Relaxed surfaces of FeSn2 (I4/mcm)

Miller indices refer to the conventional cell with roughly a = 6.5 Å, c = 5.3 Å. A slab's termination, or an adsorbate's site, needn't be the most stable one. Unless it was free, the lattice is the bulk crystal's, which may come from another functional.

A (100) slab (8 Fe and 16 Sn atoms), relaxed in r2SCAN:
24
Lattice="5.3107 0 0 0 6.5894 0 0 0 26.2869" pbc="T T F"
Sn 0 1.877 7.065
Sn 2.655 4.712 7.065
Fe 1.328 0 8.421
Fe 3.983 0 8.421
Sn 2.655 2.277 9.003
Sn 0 4.312 9.003
Sn 0 1.103 10.451
Sn 2.655 5.487 10.451
Fe 1.328 3.295 11.456
Fe 3.983 3.295 11.456
Sn 2.655 1.055 12.55
Sn 0 5.535 12.55
Sn 0 2.242 13.736
Sn 2.655 4.348 13.736
Fe 1.328 0 14.827
Fe 3.983 0 14.827
Sn 2.655 2.19 15.836
Sn 0 4.399 15.836
Sn 0 1.016 17.284
Sn 2.655 5.573 17.284
Fe 1.328 3.295 17.865
Fe 3.983 3.295 17.865
Sn 2.655 1.418 19.226
Sn 0 5.171 19.226

A (211) slab (16 Fe and 32 Sn atoms), relaxed in r2SCAN:
48
Lattice="8.4631 0 0 1.798 10.5741 0 0 0 23.2987" pbc="T T F"
Sn 7.946 0.822 7.149
Sn 8.845 6.109 7.149
Fe 4.172 4.046 7.42
Fe 5.071 9.333 7.42
Sn 4.139 1.287 7.554
Sn 1.631 3.111 7.618
Sn 5.038 6.574 7.554
Sn 2.53 8.398 7.618
Sn 6.81 3.678 8.103
Sn 7.709 8.965 8.103
Fe 1.731 0.4 8.603
Fe 2.629 5.687 8.603
Fe 8.502 2.01 9.73
Fe 9.401 7.297 9.73
Sn 5.92 1.052 10.098
Sn 4.275 3.984 10.077
Sn 6.819 6.34 10.098
Sn 5.174 9.271 10.077
Sn 0.899 4.555 10.308
Sn 1.798 9.842 10.308
Sn 2.675 1.643 10.816
Sn 3.574 6.93 10.816
Fe 6.834 3.614 10.961
Fe 7.733 8.901 10.961
Fe 5.226 5.215 12.337
Fe 6.125 10.502 12.337
Sn 8.485 1.899 12.482
Sn 9.384 7.187 12.482
Sn 2.697 4.274 12.991
Sn 3.596 9.561 12.991
Sn 5.24 2.49 13.201
Sn 7.784 4.846 13.222
Sn 6.139 7.777 13.201
Sn 8.683 10.133 13.222
Fe 2.658 1.532 13.568
Fe 3.557 6.819 13.568
Fe 0.966 3.142 14.696
Fe 1.865 8.429 14.696
Sn 5.249 5.151 15.196
Sn 6.148 10.438 15.196
Sn 1.066 0.431 15.68
Sn 7.021 2.255 15.745
Sn 1.965 5.718 15.68
Sn 7.92 7.542 15.745
Fe 7.887 4.784 15.878
Fe 8.786 10.071 15.878
Sn 3.214 2.72 16.15
Sn 4.113 8.008 16.15

A (110) slab (12 Fe and 24 Sn atoms), relaxed in r2SCAN:
36
Lattice="5.3107 0 0 0 9.3188 0 0 0 28.2583" pbc="T T F"
Sn 0 5.338 7.19
Sn 0 8.636 7.189
Sn 0 2.327 8.26
Sn 2.655 6.989 8.357
Fe 1.297 4.699 9.544
Fe 4.014 4.699 9.544
Fe 1.294 9.281 9.543
Fe 4.016 9.281 9.543
Sn 2.655 2.33 9.79
Sn 0 6.99 10.22
Sn 0 0.858 11.838
Sn 0 3.803 11.838
Sn 2.655 5.509 11.825
Sn 2.655 8.472 11.824
Sn 2.655 2.33 13.217
Sn 0 6.99 13.288
Fe 1.328 0.02 14.129
Fe 3.983 0.02 14.129
Fe 1.328 4.64 14.129
Fe 3.983 4.64 14.129
Sn 0 2.33 15.042
Sn 2.655 6.99 14.97
Sn 2.655 0.858 16.42
Sn 2.655 3.803 16.42
Sn 0 5.509 16.433
Sn 0 8.472 16.434
Sn 2.655 6.99 18.039
Sn 0 2.33 18.468
Fe 1.358 4.699 18.714
Fe 3.952 4.699 18.714
Fe 1.361 9.281 18.716
Fe 3.95 9.281 18.716
Sn 0 6.989 19.901
Sn 2.655 2.327 19.998
Sn 2.655 5.338 21.068
Sn 2.655 8.636 21.069

A (321) slab (24 Fe and 48 Sn atoms), relaxed in r2SCAN with the first 30 atoms held:
72
Lattice="10.7259 0 0 1.2109 12.4407 0 0 0 24.495" pbc="T T F"
Sn 2.024 2.731 10.347
Sn 7.387 2.731 10.347
Fe 3.391 0.282 10.443
Fe 8.754 0.282 10.443
Sn 2.035 6.121 10.596
Sn 7.398 6.121 10.596
Sn 4.643 4.743 11.153
Sn 10.006 4.743 11.153
Fe 3.287 10.583 11.307
Fe 8.65 10.583 11.307
Sn 4.654 8.134 11.402
Sn 10.017 8.134 11.402
Sn 5.968 10.893 12.075
Sn 11.331 10.893 12.075
Fe 1.972 8.444 12.171
Fe 7.335 8.444 12.171
Sn 4.768 1.843 12.324
Sn 10.131 1.843 12.324
Sn 2.013 0.465 12.881
Sn 7.376 0.465 12.881
Fe 0.657 6.305 13.035
Fe 6.02 6.305 13.035
Sn 2.024 3.855 13.13
Sn 7.387 3.855 13.13
Sn 3.339 6.615 13.803
Sn 8.702 6.615 13.803
Fe 4.706 4.166 13.899
Fe 10.069 4.166 13.899
Sn 3.35 10.006 14.052
Sn 8.712 10.006 14.052
Sn 0.538 2.333 7.037
Sn 5.901 2.333 7.037
Sn 3.284 0.823 7.667
Sn 8.647 0.823 7.667
Sn 3.327 4.166 7.88
Sn 8.69 4.166 7.88
Fe 1.968 6.537 8.046
Fe 7.331 6.537 8.046
Sn 4.719 6.874 8.337
Sn 10.082 6.874 8.337
Fe 0.638 4.453 8.799
Fe 6.001 4.453 8.799
Sn 4.673 10.481 8.819
Sn 10.036 10.481 8.819
Sn 1.962 9.018 9.289
Sn 7.325 9.018 9.289
Sn 0.704 0.027 9.576
Sn 6.067 0.027 9.576
Fe 4.666 2.387 9.63
Fe 10.029 2.387 9.63
Sn 5.924 8.663 14.494
Sn 11.287 8.663 14.494
Fe 3.412 2.063 14.681
Fe 8.775 2.063 14.681
Sn 5.946 12.179 15.136
Sn 11.309 12.179 15.136
Fe 3.278 12.338 15.535
Fe 8.641 12.338 15.535
Sn 0.773 2.391 15.655
Sn 6.136 2.391 15.655
Sn 0.72 5.755 15.845
Sn 6.083 5.755 15.845
Sn 3.429 4.132 16.437
Sn 8.792 4.132 16.437
Fe 1.917 10.198 16.362
Fe 7.28 10.198 16.362
Sn 3.239 7.856 16.713
Sn 8.602 7.856 16.713
Fe 5.938 8.238 17.079
Fe 11.301 8.238 17.079
Sn 4.57 10.596 17.32
Sn 9.933 10.596 17.32

A (321) slab (24 Fe and 48 Sn atoms), relaxed in r2SCAN:
72
Lattice="10.7259 0 0 1.2109 12.4407 0 0 0 24.092" pbc="T T F"
Sn 0.89 1.675 7.146
Sn 6.253 1.675 7.146
Sn 0.666 4.879 7.39
Sn 6.029 4.879 7.39
Fe 4.677 7.266 7.583
Fe 10.04 7.266 7.583
Sn 2.038 7.608 7.784
Sn 7.401 7.608 7.784
Sn 1.889 11.278 8.206
Sn 7.252 11.278 8.206
Fe 3.322 5.291 8.34
Fe 8.685 5.291 8.34
Sn 4.545 9.771 8.698
Sn 9.908 9.771 8.698
Sn 3.33 0.815 8.85
Sn 8.693 0.815 8.85
Fe 1.951 3.192 9.189
Fe 7.314 3.192 9.189
Sn 4.664 3.442 9.742
Sn 10.027 3.442 9.742
Fe 0.641 1.093 9.923
Fe 6.004 1.093 9.923
Sn 4.677 6.867 10.189
Sn 10.04 6.867 10.189
Sn 1.925 8.906 10.645
Sn 7.288 8.906 10.645
Sn 1.881 5.543 10.685
Sn 7.244 5.543 10.685
Fe 5.893 11.363 10.651
Fe 11.256 11.363 10.651
Sn 3.238 11.688 11.354
Sn 8.601 11.688 11.354
Fe 4.602 9.245 11.529
Fe 9.965 9.245 11.529
Sn 2.047 2.604 11.825
Sn 7.41 2.604 11.825
Sn 4.631 1.28 12.267
Sn 9.994 1.28 12.267
Fe 3.286 7.08 12.563
Fe 8.649 7.08 12.563
Sn 4.651 4.637 12.738
Sn 10.014 4.637 12.738
Fe 1.995 4.962 13.441
Fe 7.358 4.962 13.441
Sn 5.963 7.419 13.447
Sn 11.326 7.419 13.447
Sn 6.007 10.782 13.407
Sn 11.37 10.782 13.407
Sn 3.212 9.458 13.903
Sn 8.575 9.458 13.903
Fe 0.673 2.791 14.169
Fe 6.036 2.791 14.169
Sn 2.014 0.442 14.35
Sn 7.377 0.442 14.35
Fe 4.727 0.692 14.903
Fe 10.09 0.692 14.903
Sn 3.348 3.07 15.242
Sn 8.711 3.07 15.242
Sn 3.343 6.554 15.394
Sn 8.706 6.554 15.394
Fe 4.567 11.034 15.752
Fe 9.93 11.034 15.752
Sn 0.636 5.047 15.886
Sn 5.999 5.047 15.886
Sn 5.85 8.717 16.308
Sn 11.213 8.717 16.308
Fe 3.212 9.059 16.509
Fe 8.574 9.059 16.509
Sn 1.859 11.446 16.702
Sn 7.222 11.446 16.702
Sn 0.425 2.209 16.946
Sn 5.787 2.209 16.946

A (210) slab (16 Fe and 32 Sn atoms), relaxed in r2SCAN:
48
Lattice="5.3107 0 0 0 14.7344 0 0 0 25.5434" pbc="T T F"
Sn 2.655 8.587 7.185
Sn 2.655 0.772 7.512
Sn 2.655 5.587 7.525
Fe 1.414 3.132 7.804
Fe 3.897 3.132 7.804
Sn 2.655 11.671 7.956
Sn 0 13.116 8.438
Sn 0 9.688 8.918
Sn 0 5.105 8.974
Sn 0 1.329 9.327
Fe 1.367 7.371 9.312
Fe 3.944 7.371 9.312
Sn 2.655 3.01 10.186
Sn 2.655 14.211 10.294
Fe 1.33 11.731 10.491
Fe 3.981 11.731 10.491
Sn 2.655 9.335 10.622
Sn 2.655 5.829 11.182
Sn 0 7.454 11.664
Fe 1.311 1.421 11.937
Fe 4 1.421 11.937
Sn 0 3.951 11.896
Sn 0 13.682 11.947
Sn 0 10.269 12.545
Sn 2.655 11.833 12.998
Sn 2.655 3.417 13.646
Fe 1.344 5.947 13.606
Fe 3.966 5.947 13.606
Sn 2.655 8.421 13.595
Sn 2.655 14.649 13.879
Sn 0 1.539 14.36
Sn 0 12.767 14.921
Fe 1.325 10.371 15.052
Fe 3.985 10.371 15.052
Sn 0 7.892 15.248
Sn 0 4.358 15.357
Sn 2.655 6.039 16.215
Fe 1.288 14.732 16.231
Fe 4.023 14.732 16.231
Sn 2.655 2.263 16.568
Sn 2.655 12.414 16.626
Sn 2.655 8.985 17.104
Sn 0 10.431 17.587
Fe 1.241 4.237 17.738
Fe 4.069 4.237 17.738
Sn 0 1.783 18.017
Sn 0 6.597 18.029
Sn 0 13.515 18.358

A (301) slab (24 Fe and 48 Sn atoms), relaxed in r2SCAN:
72
Lattice="6.5894 0 0 0 17.2411 0 0 0 26.3902" pbc="T T F"
Sn 1.226 1.627 7.185
Sn 4.52 10.247 7.185
Fe 3.225 0.027 7.916
Sn 5.229 3.819 7.886
Fe 6.519 8.648 7.916
Sn 1.935 12.439 7.886
Sn 4.437 6.925 8.151
Sn 1.142 15.545 8.151
Fe 3.289 2.285 8.819
Fe 6.583 10.905 8.819
Sn 1.257 6.459 8.905
Sn 4.551 15.079 8.905
Sn 5.58 0.793 9.053
Sn 2.285 9.414 9.053
Fe 3.306 4.953 9.691
Fe 0.011 13.574 9.691
Sn 1.017 3.353 9.846
Sn 4.312 11.974 9.846
Sn 2.161 0.378 10.342
Sn 5.456 8.999 10.342
Fe 3.297 7.37 10.74
Fe 0.002 15.991 10.74
Sn 5.596 5.711 11.008
Sn 2.301 14.332 11.008
Sn 4.39 2.852 11.18
Sn 1.095 11.473 11.18
Fe 6.566 1.189 11.719
Fe 3.271 9.809 11.719
Sn 1.054 8.111 12.145
Sn 4.349 16.731 12.145
Sn 2.234 5.227 12.186
Sn 5.529 13.847 12.186
Fe 6.578 3.644 12.658
Fe 3.283 12.264 12.658
Sn 2.224 2.032 13.137
Sn 5.519 10.653 13.137
Sn 4.365 7.654 13.254
Sn 1.07 16.274 13.254
Fe 0.012 6.042 13.732
Fe 3.307 14.663 13.732
Sn 5.536 1.575 14.245
Sn 4.355 4.459 14.205
Sn 2.241 10.196 14.245
Sn 1.06 13.08 14.205
Fe 0.024 8.497 14.672
Fe 3.318 17.118 14.672
Sn 2.2 6.834 15.21
Sn 5.494 15.454 15.21
Sn 0.994 3.974 15.382
Sn 4.288 12.595 15.382
Fe 3.293 2.316 15.65
Fe 6.587 10.936 15.65
Sn 1.134 0.687 16.048
Sn 4.429 9.308 16.048
Sn 5.572 6.332 16.544
Sn 2.278 14.953 16.544
Fe 3.283 4.732 16.699
Fe 6.578 13.353 16.699
Sn 4.304 0.272 17.337
Sn 1.009 8.893 17.337
Sn 5.333 3.227 17.485
Sn 2.038 11.848 17.485
Fe 3.301 7.401 17.571
Fe 0.006 16.022 17.571
Sn 2.153 2.761 18.239
Sn 5.447 11.382 18.239
Fe 0.07 1.038 18.474
Sn 1.36 5.867 18.504
Fe 3.365 9.659 18.474
Sn 4.655 14.488 18.504
Sn 5.364 8.059 19.205
Sn 2.069 16.679 19.205

A (301) slab (24 Fe and 48 Sn atoms), relaxed in r2SCAN:
72
Lattice="6.5894 0 0 0 17.2411 0 0 0 27.5413" pbc="T T F"
Sn 4.494 0.437 7.268
Fe 6.452 16.029 8.04
Sn 1.812 2.758 8.12
Sn 5.191 11.347 8.083
Sn 4.317 14.371 8.258
Fe 6.501 1.05 8.94
Sn 4.636 5.156 8.857
Fe 3.244 9.906 9.02
Sn 1.217 13.856 8.999
Sn 2.219 16.854 9.107
Sn 5.288 8.168 9.261
Fe 6.493 3.59 9.83
Fe 3.244 12.356 9.84
Sn 4.218 2.112 9.986
Sn 1.896 7.787 9.997
Sn 0.886 10.764 10.022
Sn 5.375 16.397 10.456
Sn 2.201 4.651 10.769
Fe 6.486 6.201 10.758
Fe 3.234 14.805 10.851
Sn 5.529 13.141 11.136
Sn 1.031 1.656 11.297
Sn 4.314 10.301 11.384
Fe 6.478 8.633 11.821
Fe 3.192 17.238 11.792
Sn 4.216 6.956 12.088
Sn 5.413 4.089 12.193
Sn 0.98 15.518 12.24
Sn 2.156 12.654 12.309
Fe 3.219 2.449 12.719
Fe 6.508 11.074 12.815
Sn 5.441 0.791 13.246
Sn 0.988 6.473 13.211
Sn 2.136 9.4 13.175
Sn 4.275 15.072 13.388
Fe 3.237 4.884 13.682
Fe 6.532 13.486 13.858
Sn 0.981 3.298 14.152
Sn 2.147 0.338 14.294
Sn 4.283 11.897 14.329
Sn 5.431 8.971 14.365
Fe 3.213 7.296 14.725
Fe 6.514 15.922 14.821
Sn 5.451 5.716 15.231
Sn 4.275 2.852 15.3
Sn 2.118 14.281 15.347
Sn 0.922 11.414 15.453
Fe 6.486 1.132 15.749
Fe 3.183 9.737 15.72
Sn 1.02 8.07 16.157
Sn 4.326 16.714 16.244
Sn 2.234 5.229 16.405
Fe 6.529 3.565 16.689
Fe 3.191 12.169 16.782
Sn 5.495 13.719 16.771
Sn 2.081 1.974 17.084
Sn 4.181 7.607 17.517
Sn 5.191 10.584 17.544
Sn 0.923 16.259 17.554
Fe 6.539 6.014 17.7
Fe 3.199 14.78 17.71
Sn 1.994 10.203 18.28
Sn 5.514 1.516 18.433
Sn 4.511 4.514 18.542
Fe 6.539 8.464 18.52
Fe 3.206 0.079 18.6
Sn 1.34 13.214 18.682
Sn 1.021 3.999 19.282
Sn 5.107 15.612 19.42
Fe 3.158 2.342 19.501
Sn 1.896 7.023 19.456
Sn 1.199 0.691 20.273

A (310) slab (20 Fe and 40 Sn atoms), relaxed in r2SCAN with the first 24 atoms held:
60
Lattice="5.3107 0 0 0 20.8376 0 0 0 24.6288" pbc="T T F"
Sn 0 6.552 11.238
Sn 2.655 16.971 11.238
Sn 0 10.048 11.308
Sn 2.655 20.467 11.308
Fe 1.328 2.084 11.608
Fe 3.983 2.084 11.608
Fe 1.328 12.503 11.608
Fe 3.983 12.503 11.608
Sn 2.655 4.538 11.909
Sn 0 14.957 11.909
Sn 2.655 8.034 11.979
Sn 0 18.453 11.979
Sn 0 0.301 13.321
Sn 2.655 10.719 13.321
Sn 0 3.797 13.391
Sn 2.655 14.216 13.391
Fe 1.328 6.251 13.692
Fe 3.983 6.251 13.692
Fe 1.328 16.67 13.692
Fe 3.983 16.67 13.692
Sn 0 8.706 13.993
Sn 2.655 19.124 13.993
Sn 2.655 1.783 14.063
Sn 0 12.202 14.063
Sn 0 1.999 7.022
Sn 2.655 12.418 7.022
Fe 1.243 4.289 7.629
Fe 4.068 4.289 7.629
Sn 0 6.787 7.561
Fe 1.413 14.708 7.629
Fe 3.898 14.708 7.629
Sn 2.655 17.206 7.561
Sn 0 9.914 7.714
Sn 2.655 20.332 7.714
Sn 2.655 2.355 9
Sn 2.655 6.137 8.956
Sn 0 12.774 9
Sn 0 16.556 8.956
Sn 0 0.313 9.552
Fe 1.269 8.341 9.597
Fe 4.042 8.341 9.597
Sn 2.655 10.732 9.552
Fe 1.387 18.76 9.597
Fe 3.924 18.76 9.597
Sn 0 3.864 9.976
Sn 2.655 14.283 9.976
Sn 2.655 4.554 15.512
Sn 0 14.973 15.512
Sn 2.655 7.946 15.63
Fe 1.337 10.345 15.622
Fe 3.974 10.345 15.622
Sn 0 18.365 15.63
Fe 1.319 20.764 15.622
Fe 3.992 20.764 15.622
Sn 0 2.235 16.081
Sn 2.655 12.653 16.081
Sn 0 6.015 16.218
Sn 2.655 16.434 16.218
Sn 0 8.915 17.483
Sn 2.655 19.334 17.483
